Relaxed surfaces of Zr2NiAl3 (R-3m)

Miller indices refer to the conventional cell with roughly a = 5.2 Å, c = 12.3 Å. A slab's termination, or an adsorbate's site, needn't be the most stable one. Unless it was free, the lattice is the bulk crystal's, which may come from another functional.

A (10-11) slab (12 Al, 4 Ni and 8 Zr atoms), relaxed in PBEsol with the first 12 atoms held:
24
Lattice="5.0856 0 0 -2.3732 4.4979 0 0 0 30.4599" pbc="T T F"
Al 1.526 0.613 11.764
Ni 0.339 2.862 11.764
Al 2.882 2.862 11.764
Zr 4.116 0.585 13.361
Al -0.847 3.578 13.896
Zr 1.648 2.073 14.432
Al -0.847 2.044 16.028
Ni -2.034 4.293 16.028
Al 0.509 4.293 16.028
Zr 1.743 2.016 17.625
Al 4.238 0.511 18.16
Zr -0.726 3.504 18.696
Al 0.249 1.383 7.466
Al 1.605 3.632 7.466
Ni 2.836 1.357 7.856
Zr -0.944 3.636 8.976
Al 1.462 2.185 9.669
Zr 4.004 0.652 10.127
Al 0.52 1.234 20.303
Al 1.864 3.462 20.303
Ni 3.05 1.228 20.364
Zr -0.677 3.475 21.793
Al 1.835 1.96 22.603
Zr 4.308 0.469 22.784

A (02-21) slab (30 Al, 10 Ni and 20 Zr atoms), relaxed in PBEsol:
60
Lattice="5.2525 0 0 0 16.6095 0 0 0 26.1808" pbc="T T F"
Ni 0 16.562 8.146
Zr 0 4.54 8.503
Al 2.626 6.051 8.545
Zr 2.626 12.759 8.494
Al 0 14.202 8.468
Al 1.304 1.933 8.562
Al 3.949 1.933 8.562
Al 1.334 10.148 8.653
Al 3.918 10.148 8.653
Zr 2.626 15.793 8.907
Zr 0 7.409 8.963
Ni 2.626 3.74 9.662
Ni 0 12.018 9.666
Zr 2.626 8.246 10.599
Zr 0 16.527 10.567
Al 2.626 1.485 10.818
Al 1.307 13.859 10.831
Al 3.945 13.859 10.831
Al 1.327 5.607 10.855
Al 3.925 5.607 10.855
Al 0 9.743 10.866
Zr 0 2.972 11.166
Zr 2.626 11.235 11.189
Ni 2.626 15.791 11.848
Ni 0 7.473 11.977
Zr 2.626 3.692 12.817
Zr 0 12.005 12.85
Al 1.314 1.041 13.07
Al 3.939 1.041 13.07
Al 0 5.19 13.09
Al 1.314 9.34 13.111
Al 3.939 9.34 13.111
Al 2.626 13.495 13.09
Zr 0 14.986 13.331
Zr 2.626 6.689 13.364
Ni 0 2.908 14.204
Ni 2.626 11.2 14.333
Zr 0 7.409 15.014
Zr 2.626 15.755 14.992
Al 0 0.638 15.314
Al 1.327 4.774 15.325
Al 3.925 4.774 15.325
Al 1.307 13.132 15.35
Al 3.945 13.132 15.35
Al 2.626 8.896 15.363
Zr 2.626 2.135 15.582
Zr 0 10.463 15.614
Ni 2.626 6.641 16.519
Ni 0 14.973 16.514
Zr 0 2.972 17.217
Zr 2.626 11.197 17.274
Al 1.334 0.233 17.527
Al 3.918 0.233 17.527
Al 2.626 4.33 17.636
Al 1.304 8.448 17.619
Al 3.949 8.448 17.619
Zr 0 5.841 17.678
Al 0 12.788 17.713
Zr 2.626 14.231 17.687
Ni 0 10.429 18.035

A (11-23) slab (30 Al, 10 Ni and 20 Zr atoms), relaxed in PBEsol:
60
Lattice="5.0856 0 0 0.3391 17.3676 0 0 0 26.0435" pbc="T T F"
Al 3.734 2.121 7.717
Zr 4.083 6.714 8.448
Zr 1.711 15.358 8.434
Al 0.309 3.893 8.515
Al 1.596 8.395 8.513
Al 4.209 17.005 8.519
Al 2.856 12.495 8.585
Ni 2.881 4.054 8.81
Zr 1.375 1.142 8.901
Zr 4.216 9.807 8.963
Ni 0.437 12.568 8.959
Al 1.544 5.932 9.684
Al 4.225 14.552 9.662
Zr 1.642 10.602 10.546
Zr 4.091 1.894 10.606
Al 1.543 3.499 10.806
Ni 0.32 7.824 10.759
Al 2.856 7.868 10.803
Al 0.481 16.522 10.791
Ni 3.03 16.479 10.755
Al 4.148 12.175 10.881
Zr 4.161 5.089 11.04
Zr 1.719 13.76 11.057
Al 1.56 1.093 11.906
Al 4.238 9.781 11.936
Zr 4.344 14.533 12.744
Zr 1.663 5.839 12.754
Ni 0.365 3.091 13.004
Al 2.898 3.082 13.003
Al 4.238 7.413 13.022
Al 0.492 11.744 13.04
Ni 3.026 11.734 13.04
Al 1.865 16.097 13.022
Zr 4.132 0.293 13.299
Zr 1.727 8.987 13.29
Al 4.239 5.045 14.108
Al 1.831 13.732 14.137
Zr 1.671 1.066 14.987
Zr 4.316 9.737 15.003
Al 4.329 2.651 15.162
Al 0.535 6.958 15.241
Al 1.848 11.327 15.237
Ni 3.071 7.002 15.284
Ni 0.7 15.715 15.289
Al 3.249 15.672 15.252
Zr 4.386 12.932 15.438
Zr 1.748 4.223 15.497
Al 4.251 0.274 16.381
Al 1.847 8.894 16.36
Ni 2.953 2.258 17.084
Zr 4.26 5.019 17.081
Zr 2.016 13.684 17.143
Ni 0.509 10.771 17.233
Al 0.534 2.331 17.458
Al 1.795 6.431 17.53
Al 3.081 10.933 17.529
Al 4.606 15.189 17.524
Zr 4.393 8.112 17.596
Zr 2.019 16.835 17.609
Al 4.743 12.705 18.326

A (01-12) slab (24 Al, 8 Ni and 16 Zr atoms), relaxed in PBEsol with the first 22 atoms held:
48
Lattice="7.3111 0 0 0.2359 7.3073 0 0 0 29.6064" pbc="T T F"
Al 0.354 1.522 12.061
Al 2.241 3.349 12.061
Al 4.127 5.176 12.061
Al 6.014 7.003 12.061
Zr 4.986 2.401 12.97
Zr 1.448 6.055 12.97
Al 2.241 1.461 13.886
Ni 0.472 3.288 13.886
Al 6.014 5.115 13.886
Ni 4.245 6.942 13.886
Zr 6.806 0.521 14.803
Zr 3.269 4.175 14.803
Al 4.127 1.4 15.712
Al 6.014 3.227 15.712
Al 0.59 5.054 15.712
Al 2.477 6.881 15.712
Zr 1.448 2.28 16.621
Zr 5.222 5.933 16.621
Al 6.014 1.34 17.538
Ni 4.245 3.166 17.538
Al 2.477 4.993 17.538
Ni 0.708 6.82 17.538
Zr 3.092 4.357 7.778
Al 3.808 1.689 8.408
Al 5.736 3.556 8.408
Al 0.375 5.258 8.448
Al 2.28 7.103 8.448
Zr 1.186 2.482 9.316
Zr 5.028 6.202 9.316
Al 5.779 1.582 10.183
Ni 3.985 3.435 10.24
Ni 0.48 7.055 10.216
Al 2.222 5.256 10.298
Zr 3.076 0.66 11.143
Zr 6.788 4.254 11.143
Zr 3.297 0.393 18.476
Zr 7.048 4.025 18.476
Al 0.643 1.202 19.279
Al 6.325 6.703 19.279
Al 2.455 3.098 19.4
Al 4.372 4.954 19.4
Zr 5.156 2.226 20.254
Zr 1.656 5.841 20.407
Ni 0.424 2.968 20.89
Ni 4.567 6.98 20.89
Al 2.413 1.14 21.267
Al 6.33 4.933 21.267
Zr 6.874 0.451 21.788

A (11-20) slab (30 Al, 10 Ni and 20 Zr atoms), relaxed in PBEsol:
60
Lattice="8.7101 0 0 3.1674 8.5283 0 0 0 28.1312" pbc="T T F"
Al 6.561 0.082 7.592
Al 5.317 8.446 7.592
Al 2.902 2.166 8.783
Al 8.975 6.362 8.783
Ni 4.355 0 8.899
Zr 8.703 1.603 8.853
Zr 5.834 2.521 8.929
Zr 6.044 6.008 8.929
Zr 3.174 6.925 8.853
Ni 1.584 4.264 9.259
Al 8.013 4.237 9.989
Al 3.865 4.291 9.989
Al 2.141 0.044 10.173
Al 9.736 8.484 10.173
Zr 4.395 1.61 11.445
Al 7.311 2.129 11.444
Zr 1.496 2.669 11.435
Ni 5.939 4.264 11.429
Zr 10.382 5.859 11.435
Al 4.567 6.399 11.444
Zr 7.483 6.918 11.445
Ni 0 0 11.484
Al 3.778 4.247 12.713
Al 8.1 4.281 12.713
Al 6.511 0.01 12.782
Al 5.367 8.518 12.782
Zr 8.767 1.595 14.046
Ni 1.584 4.264 14.024
Zr 3.11 6.933 14.046
Ni 4.355 0 14.107
Al 2.969 2.132 14.066
Zr 5.881 2.669 14.085
Zr 5.996 5.859 14.085
Al 8.908 6.396 14.066
Al 3.739 4.274 15.349
Al 8.138 4.254 15.349
Al 2.161 0.017 15.418
Al 9.716 8.512 15.418
Ni 5.939 4.264 16.647
Ni 0 0 16.703
Zr 4.443 1.595 16.696
Al 7.338 2.135 16.687
Zr 1.544 2.654 16.686
Zr 10.333 5.875 16.686
Al 4.539 6.394 16.687
Zr 7.435 6.934 16.696
Al 3.797 4.22 17.959
Al 8.08 4.308 17.959
Al 6.636 0.027 18.142
Al 5.242 8.501 18.142
Ni 4.355 0 18.872
Zr 8.815 1.744 19.202
Ni 1.584 4.264 19.232
Zr 3.062 6.785 19.202
Al 3.036 2.098 19.348
Zr 5.945 2.661 19.278
Zr 5.932 5.867 19.278
Al 8.841 6.43 19.348
Al 8.088 4.182 20.539
Al 3.789 4.347 20.539

A (0001) slab (12 Al, 4 Ni and 8 Zr atoms), relaxed in PBEsol with the first 8 atoms held:
24
Lattice="5.2525 0 0 -2.6262 4.5488 0 0 0 29.7928" pbc="T T F"
Zr 0 3.033 13.12
Ni 0 0 13.624
Zr 2.626 1.516 14.128
Al 0 1.516 15.665
Al -1.313 3.791 15.665
Al 1.313 3.791 15.665
Zr 2.626 1.516 17.203
Ni 0 3.033 17.706
Al 2.626 0.015 7.639
Al 1.326 2.267 7.639
Al 3.926 2.267 7.639
Zr 0 0 8.86
Ni 2.626 1.516 9.626
Zr 0 3.033 10.075
Al 1.306 0.754 11.572
Al 3.947 0.754 11.572
Al 2.626 3.041 11.572
Zr 0 0 18.222
Al -1.308 2.277 19.733
Al 1.308 2.277 19.733
Al 0 4.543 19.733
Zr 0 0 21.324
Ni 2.626 1.516 21.707
Zr 0 3.033 22.18

A (10-14) slab (15 Al, 5 Ni and 10 Zr atoms), relaxed in PBEsol with the first 12 atoms held:
30
Lattice="5.2525 0 0 0 7.3111 0 0 0 26.4358" pbc="T T F"
Zr 2.626 0.505 11.316
Zr 0 2.325 11.305
Al 1.313 5.07 11.31
Al 3.939 5.07 11.31
Al 2.626 3.184 12.58
Ni 0 6.839 12.58
Zr 2.626 5.863 13.845
Al 1.313 1.297 13.85
Al 3.939 1.297 13.85
Zr 0 4.042 13.856
Ni 2.626 3.066 15.12
Al 0 6.721 15.12
Al 2.626 3.59 7.606
Ni 0 6.748 7.854
Zr 0 4.265 8.726
Zr 2.626 6.124 8.748
Al 1.316 1.56 8.755
Al 3.936 1.56 8.755
Ni 2.626 3.299 10.093
Al 0 7.011 10.146
Zr 2.626 0.251 16.356
Zr 0 2.124 16.413
Al 1.318 4.823 16.361
Al 3.934 4.823 16.361
Al 2.626 2.941 17.686
Ni 0 6.478 17.788
Zr 0 3.87 18.781
Zr 2.626 5.722 18.769
Al 1.279 0.957 18.886
Al 3.973 0.957 18.886

A (21-31) slab (42 Al, 14 Ni and 28 Zr atoms), relaxed in PBEsol:
84
Lattice="5.0856 0 0 -1.0174 22.5304 0 0 0 26.918" pbc="T T F"
Al 3.396 4.929 7.618
Zr 3.729 0.237 8.036
Zr 0.646 11.469 7.976
Al -0.053 2.938 8.316
Al 0.889 8.48 8.316
Al 1.892 14.17 8.278
Al 2.938 19.794 8.332
Ni 2.484 2.809 8.596
Ni 4.432 14.03 8.668
Zr 0.979 5.6 9.02
Zr 3.048 16.881 9.049
Al 1.165 0.868 9.222
Al 3.138 12.088 9.159
Zr 3.397 7.316 9.374
Zr 0.365 18.722 9.453
Al 0.529 15.773 9.883
Al 4.478 9.954 10.049
Ni 1.939 10.084 10.018
Al 3.634 4.39 10.114
Al 1.494 21.277 10.118
Ni 4.032 21.364 10.054
Zr 3.671 1.413 10.746
Zr 0.563 12.665 10.662
Al 0.836 7.947 10.887
Al 2.891 19.236 10.9
Zr 3.084 14.522 11.099
Zr 1.094 3.234 11.172
Al 3.187 11.496 11.735
Ni 1.73 17.12 11.693
Al 4.278 17.175 11.717
Al 1.185 0.238 11.809
Al 2.222 5.881 11.763
Ni 4.764 5.874 11.772
Zr 3.346 8.518 12.371
Zr 0.311 19.81 12.428
Al 0.509 15.072 12.54
Al 3.58 3.802 12.648
Zr 0.709 10.304 12.808
Zr 2.769 21.583 12.878
Al 1.837 12.976 13.417
Ni 4.378 12.991 13.415
Ni 2.403 1.703 13.503
Al 4.943 1.717 13.501
Al 0.847 7.347 13.459
Al 2.882 18.612 13.459
Zr 2.994 15.641 14.04
Zr 0.986 4.389 14.11
Al 3.201 10.892 14.27
Al 0.169 22.152 14.378
Zr 3.434 6.176 14.547
Zr 0.366 17.415 14.49
Ni 2.016 8.82 15.146
Al 0.51 14.456 15.109
Al 3.594 3.197 15.184
Al 4.559 8.813 15.155
Al 1.486 20.049 15.201
Ni 4.033 20.104 15.225
Zr 0.601 11.46 15.746
Zr 3.697 0.171 15.819
Al 0.859 6.746 16.031
Al 2.872 17.988 16.018
Zr 3.11 13.28 16.172
Zr 1.132 2.029 16.256
Al 3.146 10.304 16.804
Al 4.269 15.948 16.8
Ni 4.842 4.609 16.9
Al 2.303 4.74 16.869
Ni 1.731 15.86 16.864
Al 0.148 21.452 17.035
Zr 3.384 7.378 17.544
Zr 0.313 18.502 17.465
Al 0.53 13.826 17.696
Al 3.642 2.606 17.759
Zr 0.716 9.093 17.898
Zr 2.715 20.343 17.869
Ni 2.349 0.663 18.25
Ni 4.296 11.884 18.322
Al 4.889 0.523 18.641
Al 0.806 6.214 18.602
Al 1.748 11.756 18.602
Al 2.825 17.43 18.586
Zr 1.049 3.225 18.942
Zr 3.051 14.457 18.882
Al 3.385 9.765 19.3

A (01-15) slab (30 Al, 10 Ni and 20 Zr atoms), relaxed in PBEsol:
60
Lattice="5.2525 0 0 0 17.2213 0 0 0 25.7836" pbc="T T F"
Al 2.626 3.136 7.683
Zr 0 6.561 8.396
Zr 2.626 15.222 8.426
Al 1.317 0.985 8.66
Al 3.935 0.985 8.66
Ni 2.626 5.194 8.744
Al 1.305 9.641 8.67
Al 3.948 9.641 8.67
Zr 2.626 12.32 8.848
Ni 0 13.707 8.803
Zr 0 3.584 8.871
Al 2.626 7.503 9.541
Al 0 16.109 9.603
Zr 0 11.471 10.422
Zr 2.626 2.815 10.539
Ni 0 1.188 10.765
Al 1.301 5.528 10.769
Al 3.951 5.528 10.769
Ni 2.626 9.734 10.783
Al 1.326 14.151 10.793
Al 3.926 14.151 10.793
Zr 0 8.227 10.899
Zr 2.626 16.821 10.918
Al 0 3.497 11.85
Al 2.626 12.102 11.797
Zr 2.626 7.411 12.596
Zr 0 16.011 12.62
Al 1.308 1.484 12.906
Al 3.945 1.484 12.906
Ni 0 5.807 12.892
Al 1.308 10.13 12.878
Al 3.945 10.13 12.878
Ni 2.626 14.418 12.892
Zr 2.626 4.203 13.187
Zr 0 12.825 13.164
Al 0 8.117 13.934
Al 2.626 16.733 13.986
Zr 0 3.387 14.884
Zr 2.626 12.014 14.865
Ni 2.626 1.88 15
Al 1.301 6.086 15.014
Al 3.951 6.086 15.014
Ni 0 10.427 15.018
Al 1.326 14.684 14.991
Al 3.926 14.684 14.991
Zr 2.626 8.799 15.244
Zr 0 0.143 15.361
Al 2.626 4.111 16.242
Al 0 12.726 16.181
Zr 0 8.03 16.912
Zr 2.626 16.515 16.936
Ni 2.626 6.42 17.039
Ni 0 15.129 16.98
Al 1.305 1.973 17.114
Al 3.948 1.973 17.114
Al 1.317 10.629 17.124
Al 3.935 10.629 17.124
Zr 0 5.053 17.388
Zr 2.626 13.614 17.358
Al 2.626 8.478 18.101

A (20-25) slab (42 Al, 14 Ni and 28 Zr atoms), relaxed in PBEsol:
84
Lattice="5.2525 0 0 0 22.2841 0 0 0 26.667" pbc="T T F"
Zr 2.626 15.821 7.921
Zr 0 4.63 7.986
Ni 0 22.145 7.959
Al 1.284 13.289 8.278
Al 3.969 13.289 8.278
Al 2.626 18.869 8.322
Al 1.331 2.06 8.358
Al 3.922 2.06 8.358
Al 0 7.657 8.375
Zr 2.626 21.65 8.944
Zr 0 10.442 8.978
Ni 0 15.211 9.126
Ni 2.626 3.999 9.225
Zr 2.626 8.574 9.347
Zr 0 19.888 9.297
Al 2.626 11.575 9.868
Al 1.323 17.229 9.987
Al 3.93 17.229 9.987
Al 0 0.571 10.149
Al 1.305 6.026 10.06
Al 3.948 6.026 10.06
Zr 2.626 14.518 10.606
Zr 0 3.389 10.71
Ni 0 7.998 10.901
Ni 2.626 19.191 10.869
Zr 0 12.677 10.959
Zr 2.626 1.572 11.086
Al 1.321 10.026 11.593
Al 3.931 10.026 11.593
Al 0 15.629 11.606
Al 2.626 4.49 11.74
Al 1.311 21.195 11.668
Al 3.941 21.195 11.668
Zr 0 18.538 12.226
Zr 2.626 7.376 12.27
Ni 2.626 12.052 12.415
Ni 0 0.899 12.594
Zr 2.626 16.76 12.707
Zr 0 5.613 12.803
Al 0 8.511 13.334
Al 1.312 14.08 13.266
Al 3.94 14.08 13.266
Al 2.626 19.653 13.334
Al 1.312 2.942 13.401
Al 3.94 2.942 13.401
Zr 0 11.41 13.864
Zr 2.626 0.262 13.96
Ni 0 16.123 14.073
Ni 2.626 4.97 14.252
Zr 2.626 9.646 14.398
Zr 0 20.769 14.441
Al 2.626 12.532 14.927
Al 1.311 18.111 14.999
Al 3.941 18.111 14.999
Al 0 1.393 15.061
Al 1.321 6.996 15.074
Al 3.931 6.996 15.074
Zr 2.626 15.451 15.581
Zr 0 4.345 15.708
Ni 0 9.025 15.766
Ni 2.626 20.116 15.798
Zr 0 13.634 15.957
Zr 2.626 2.504 16.061
Al 0 16.451 16.518
Al 1.305 10.997 16.607
Al 3.948 10.997 16.607
Al 1.323 22.078 16.68
Al 3.93 22.078 16.68
Al 2.626 5.447 16.799
Zr 2.626 8.449 17.32
Ni 2.626 13.024 17.442
Zr 0 19.419 17.37
Ni 0 1.811 17.541
Zr 0 6.581 17.689
Zr 2.626 17.657 17.724
Al 0 9.365 18.292
Al 1.331 14.962 18.309
Al 3.922 14.962 18.309
Al 2.626 20.437 18.345
Al 1.284 3.734 18.389
Al 3.969 3.734 18.389
Zr 2.626 1.201 18.746
Zr 0 12.393 18.681
Ni 0 17.162 18.708

A (12-32) slab (42 Al, 14 Ni and 28 Zr atoms), relaxed in PBEsol:
84
Lattice="8.7101 0 0 -3.1674 13.5309 0 0 0 26.5869" pbc="T T F"
Al 0.801 9.649 7.56
Al 4.652 9.806 7.582
Zr 2.893 7.728 8.095
Zr 0.18 1.058 8.249
Al 5.791 7.6 8.327
Al 3.052 0.899 8.367
Ni 2.767 10.853 8.613
Zr 5.931 0.246 8.804
Zr 0.038 7.133 8.778
Ni 0.033 4.155 8.879
Al 2.219 5.058 9.042
Al 6.523 5.128 9.098
Al 0.535 11.877 9.06
Al 4.991 11.907 9.054
Zr -1.534 9.906 9.532
Zr 4.418 3.118 9.606
Al 7.203 2.676 9.908
Ni 4.365 6.12 9.888
Ni -1.579 12.964 9.94
Al 1.329 9.485 10.058
Zr 1.561 2.424 10.427
Zr 4.327 9.187 10.46
Al 3.778 0.365 10.798
Al 2.212 7.123 10.829
Al 6.542 7.152 10.792
Al 8.092 0.361 10.855
Zr 0.058 5.122 11.212
Zr 2.816 11.871 11.226
Ni 5.934 1.379 11.633
Al 2.994 4.783 11.608
Ni 0.01 8.1 11.64
Al 5.762 11.55 11.611
Zr 5.911 4.432 12.043
Zr -0.045 11.195 12.076
Al -2.149 9.183 12.445
Al 3.77 2.414 12.455
Al 8.105 2.416 12.469
Al 2.173 9.166 12.495
Zr 1.633 0.384 12.883
Zr 4.419 7.147 12.906
Al 4.553 0.046 13.293
Ni 1.58 3.443 13.277
Al -1.386 6.812 13.293
Ni 4.358 10.18 13.31
Zr 1.52 6.477 13.681
Zr 4.305 13.239 13.704
Al -0.622 4.441 14.142
Al 3.766 4.457 14.092
Al -2.166 11.207 14.118
Al 2.168 11.21 14.132
Zr 5.984 2.429 14.511
Zr 0.028 9.191 14.544
Ni 5.929 5.524 14.947
Al 0.176 2.074 14.976
Al 2.945 8.84 14.979
Ni 0.005 12.244 14.954
Zr 3.122 1.753 15.361
Zr 5.881 8.501 15.375
Al -2.153 13.262 15.731
Al -0.603 6.471 15.795
Al 3.726 6.5 15.758
Al 2.161 13.258 15.789
Zr 1.612 4.436 16.127
Zr 4.377 11.2 16.16
Al 4.61 4.139 16.529
Ni 7.518 0.659 16.647
Ni 1.574 7.503 16.699
Al -1.265 10.948 16.679
Zr 1.521 10.506 16.981
Zr 7.473 3.718 17.055
Al 0.948 1.717 17.533
Al 5.404 1.747 17.526
Al -0.584 8.495 17.489
Al 3.72 8.565 17.545
Ni 5.906 9.468 17.708
Zr 5.9 6.49 17.809
Zr 0.008 13.377 17.783
Ni 3.172 2.771 17.974
Al 2.887 12.725 18.22
Al 0.148 6.023 18.26
Zr 5.758 12.565 18.338
Zr 3.045 5.896 18.491
Al 1.287 3.817 19.005
Al 5.137 3.975 19.026
